Relaxed structures from a DFT study of atomic Si adsorbed on Si-terminated tetragonal WSi2(112)

They can include metastable forms and reference structures, such as a clean host or a free molecule. Learned potentials proposed many of the starting structures, and made any amorphous part.

A slab (Si61W24), relaxed in rev-vdW-DF2 with the first 48 atoms held:
85
Lattice="12.8777 0 0 -3.2607 9.6582 0 0 0 22.5" pbc="T T F"
Si 3.079 3.092 6
Si 9.518 3.092 6
Si -0.154 6.311 6
Si 6.285 6.311 6
Si 3.051 9.531 6
Si 9.49 9.531 6
Si 5.51 2.3 6.67
Si 11.949 2.3 6.67
Si 2.276 5.519 6.67
Si 8.715 5.519 6.67
Si -0.957 8.739 6.67
Si 5.482 8.739 6.67
W 1.479 1.485 7.322
W 7.918 1.485 7.322
W 4.685 4.705 7.322
W 11.124 4.705 7.322
W 1.451 7.924 7.322
W 7.89 7.924 7.322
Si 3.887 0.671 7.973
Si 10.326 0.671 7.973
Si 0.654 3.89 7.973
Si 7.093 3.89 7.973
Si 3.86 7.109 7.973
Si 10.299 7.109 7.973
Si 3.085 3.098 8.643
Si 9.524 3.098 8.643
Si -0.148 6.317 8.643
Si 6.29 6.317 8.643
Si 3.057 9.537 8.643
Si 9.496 9.537 8.643
W 5.493 2.283 9.294
W 11.932 2.283 9.294
W 2.26 5.503 9.294
W 8.699 5.503 9.294
W -0.973 8.722 9.294
W 5.465 8.722 9.294
Si 1.462 1.468 9.946
Si 7.901 1.468 9.946
Si 4.668 4.688 9.946
Si 11.107 4.688 9.946
Si 1.435 7.907 9.946
Si 7.874 7.907 9.946
Si 3.893 0.676 10.616
Si 10.332 0.676 10.616
Si 0.66 3.896 10.616
Si 7.099 3.896 10.616
Si 3.866 7.115 10.616
Si 10.304 7.115 10.616
W 3.076 3.095 11.288
W 9.517 3.081 11.314
W -0.159 6.311 11.279
W 6.279 6.315 11.27
W 3.055 9.528 11.273
W 9.489 9.528 11.274
Si 5.504 2.287 11.901
Si 11.942 2.295 11.892
Si 2.275 5.517 11.883
Si 8.702 5.521 11.882
Si -0.962 8.739 11.88
Si 5.478 8.729 11.896
Si 7.911 1.454 12.598
Si 4.656 4.698 12.732
Si 11.124 4.691 12.726
Si 1.42 7.897 12.742
Si 1.456 1.452 12.755
Si 7.872 7.886 12.756
W 3.922 0.693 13.181
W 10.367 0.689 13.175
W 0.678 3.927 13.191
W 7.123 3.911 13.154
W 3.897 7.15 13.194
W 10.329 7.149 13.185
Si 3.01 3.093 13.899
Si 6.3 6.231 13.898
Si -0.175 6.31 13.893
Si 3.03 9.52 13.886
Si 9.489 9.505 13.889
Si 9.509 3.047 13.991
Si 12.112 2.243 14.408
Si 5.325 2.559 14.447
Si 8.928 5.438 14.38
Si 2.248 5.684 14.399
Si 5.777 8.567 14.419
Si -0.87 8.784 14.399
Si 7.621 1.782 15.099

A slab (Si61W24), relaxed in rev-vdW-DF2 with the first 48 atoms held:
85
Lattice="12.8777 0 0 -3.2607 9.6582 0 0 0 22.5" pbc="T T F"
Si 3.079 3.092 6
Si 9.518 3.092 6
Si -0.154 6.311 6
Si 6.285 6.311 6
Si 3.051 9.531 6
Si 9.49 9.531 6
Si 5.51 2.3 6.67
Si 11.949 2.3 6.67
Si 2.276 5.519 6.67
Si 8.715 5.519 6.67
Si -0.957 8.739 6.67
Si 5.482 8.739 6.67
W 1.479 1.485 7.322
W 7.918 1.485 7.322
W 4.685 4.705 7.322
W 11.124 4.705 7.322
W 1.451 7.924 7.322
W 7.89 7.924 7.322
Si 3.887 0.671 7.973
Si 10.326 0.671 7.973
Si 0.654 3.89 7.973
Si 7.093 3.89 7.973
Si 3.86 7.109 7.973
Si 10.299 7.109 7.973
Si 3.085 3.098 8.643
Si 9.524 3.098 8.643
Si -0.148 6.317 8.643
Si 6.29 6.317 8.643
Si 3.057 9.537 8.643
Si 9.496 9.537 8.643
W 5.493 2.283 9.294
W 11.932 2.283 9.294
W 2.26 5.503 9.294
W 8.699 5.503 9.294
W -0.973 8.722 9.294
W 5.465 8.722 9.294
Si 1.462 1.468 9.946
Si 7.901 1.468 9.946
Si 4.668 4.688 9.946
Si 11.107 4.688 9.946
Si 1.435 7.907 9.946
Si 7.874 7.907 9.946
Si 3.893 0.676 10.616
Si 10.332 0.676 10.616
Si 0.66 3.896 10.616
Si 7.099 3.896 10.616
Si 3.866 7.115 10.616
Si 10.304 7.115 10.616
W 3.077 3.089 11.275
W 9.521 3.088 11.273
W -0.155 6.301 11.315
W 6.281 6.315 11.288
W 3.046 9.53 11.28
W 9.485 9.534 11.27
Si 5.504 2.3 11.88
Si 11.945 2.29 11.895
Si 2.27 5.515 11.892
Si 8.71 5.505 11.9
Si -0.971 8.74 11.883
Si 5.48 8.737 11.882
Si 11.117 4.674 12.6
Si 7.888 1.458 12.742
Si 1.452 7.911 12.729
Si 7.863 7.916 12.729
Si 1.461 1.448 12.756
Si 4.662 4.671 12.755
W 3.916 0.71 13.185
W 10.365 0.71 13.195
W 0.695 3.908 13.174
W 7.128 3.913 13.179
W 3.883 7.148 13.193
W 10.328 7.13 13.154
Si 3.078 3.067 13.889
Si 9.496 3.081 13.889
Si 6.218 6.311 13.898
Si 9.507 9.45 13.897
Si 3.032 9.53 13.894
Si -0.166 6.263 13.995
Si -0.633 2.128 14.417
Si 5.606 2.336 14.399
Si 2.437 5.464 14.407
Si 8.531 5.779 14.446
Si -0.744 8.656 14.379
Si 5.462 8.896 14.396
Si 10.82 5.004 15.103

A slab (Si61W24), relaxed in rev-vdW-DF2 with the first 48 atoms held:
85
Lattice="12.8777 0 0 -3.2607 9.6582 0 0 0 22.5" pbc="T T F"
Si 3.079 3.092 6
Si 9.518 3.092 6
Si -0.154 6.311 6
Si 6.285 6.311 6
Si 3.051 9.531 6
Si 9.49 9.531 6
Si 5.51 2.3 6.67
Si 11.949 2.3 6.67
Si 2.276 5.519 6.67
Si 8.715 5.519 6.67
Si -0.957 8.739 6.67
Si 5.482 8.739 6.67
W 1.479 1.485 7.322
W 7.918 1.485 7.322
W 4.685 4.705 7.322
W 11.124 4.705 7.322
W 1.451 7.924 7.322
W 7.89 7.924 7.322
Si 3.887 0.671 7.973
Si 10.326 0.671 7.973
Si 0.654 3.89 7.973
Si 7.093 3.89 7.973
Si 3.86 7.109 7.973
Si 10.299 7.109 7.973
Si 3.085 3.098 8.643
Si 9.524 3.098 8.643
Si -0.148 6.317 8.643
Si 6.29 6.317 8.643
Si 3.057 9.537 8.643
Si 9.496 9.537 8.643
W 5.493 2.283 9.294
W 11.932 2.283 9.294
W 2.26 5.503 9.294
W 8.699 5.503 9.294
W -0.973 8.722 9.294
W 5.465 8.722 9.294
Si 1.462 1.468 9.946
Si 7.901 1.468 9.946
Si 4.668 4.688 9.946
Si 11.107 4.688 9.946
Si 1.435 7.907 9.946
Si 7.874 7.907 9.946
Si 3.893 0.676 10.616
Si 10.332 0.676 10.616
Si 0.66 3.896 10.616
Si 7.099 3.896 10.616
Si 3.866 7.115 10.616
Si 10.304 7.115 10.616
W 3.084 3.086 11.272
W 9.511 3.094 11.277
W -0.149 6.304 11.321
W 6.282 6.311 11.266
W 3.045 9.529 11.272
W 9.482 9.532 11.264
Si 5.505 2.291 11.876
Si 11.952 2.287 11.861
Si 2.262 5.518 11.937
Si 8.709 5.514 11.881
Si -0.955 8.734 11.88
Si 5.477 8.742 11.874
Si 7.889 1.458 12.748
Si 4.681 4.691 12.689
Si 11.087 4.712 12.737
Si 1.438 1.482 12.753
Si 1.442 7.909 12.775
Si 7.847 7.908 12.753
W 3.917 0.705 13.183
W 10.351 0.705 13.188
W 0.685 3.904 13.18
W 7.113 3.926 13.188
W 3.905 7.141 13.172
W 10.3 7.154 13.164
Si 3.073 3.075 13.881
Si 9.447 3.114 13.892
Si 6.234 6.302 13.887
Si 3.03 9.504 13.887
Si 9.433 9.549 13.875
Si -0.267 6.393 13.959
Si 11.792 2.584 14.332
Si 5.602 2.3 14.381
Si 8.618 5.748 14.396
Si 5.481 8.824 14.371
Si -1.095 8.982 14.38
Si 2.55 5.411 14.503
Si 0.558 5.098 15.71

A slab (Si61W24), relaxed in rev-vdW-DF2 with the first 48 atoms held:
85
Lattice="12.8777 0 0 -3.2607 9.6582 0 0 0 22.5" pbc="T T F"
Si 3.079 3.092 6
Si 9.518 3.092 6
Si -0.154 6.311 6
Si 6.285 6.311 6
Si 3.051 9.531 6
Si 9.49 9.531 6
Si 5.51 2.3 6.67
Si 11.949 2.3 6.67
Si 2.276 5.519 6.67
Si 8.715 5.519 6.67
Si -0.957 8.739 6.67
Si 5.482 8.739 6.67
W 1.479 1.485 7.322
W 7.918 1.485 7.322
W 4.685 4.705 7.322
W 11.124 4.705 7.322
W 1.451 7.924 7.322
W 7.89 7.924 7.322
Si 3.887 0.671 7.973
Si 10.326 0.671 7.973
Si 0.654 3.89 7.973
Si 7.093 3.89 7.973
Si 3.86 7.109 7.973
Si 10.299 7.109 7.973
Si 3.085 3.098 8.643
Si 9.524 3.098 8.643
Si -0.148 6.317 8.643
Si 6.29 6.317 8.643
Si 3.057 9.537 8.643
Si 9.496 9.537 8.643
W 5.493 2.283 9.294
W 11.932 2.283 9.294
W 2.26 5.503 9.294
W 8.699 5.503 9.294
W -0.973 8.722 9.294
W 5.465 8.722 9.294
Si 1.462 1.468 9.946
Si 7.901 1.468 9.946
Si 4.668 4.688 9.946
Si 11.107 4.688 9.946
Si 1.435 7.907 9.946
Si 7.874 7.907 9.946
Si 3.893 0.676 10.616
Si 10.332 0.676 10.616
Si 0.66 3.896 10.616
Si 7.099 3.896 10.616
Si 3.866 7.115 10.616
Si 10.304 7.115 10.616
W 3.075 3.092 11.275
W 9.511 3.089 11.316
W -0.161 6.312 11.275
W 6.286 6.312 11.286
W 3.053 9.532 11.27
W 9.495 9.524 11.27
Si 5.5 2.293 11.895
Si 11.95 2.288 11.887
Si 2.273 5.517 11.881
Si 8.708 5.516 11.892
Si -0.96 8.738 11.882
Si 5.471 8.732 11.902
Si 7.889 1.477 12.588
Si 4.641 4.688 12.745
Si 11.12 4.702 12.728
Si 7.875 7.904 12.741
Si 1.456 1.459 12.763
Si 1.411 7.9 12.75
W 3.934 0.699 13.19
W 10.352 0.699 13.161
W 0.685 3.925 13.185
W 7.116 3.924 13.179
W 3.888 7.145 13.184
W 10.323 7.143 13.189
Si 3.017 3.106 13.889
Si -0.186 6.323 13.891
Si 6.277 6.25 13.895
Si 3.037 9.505 13.881
Si 9.46 9.535 13.891
Si 9.516 3.073 13.984
Si 11.97 2.397 14.399
Si 5.345 2.564 14.426
Si 8.805 5.541 14.412
Si 2.213 5.717 14.396
Si -0.977 8.885 14.399
Si 5.73 8.579 14.457
Si 8.168 1.246 15.084
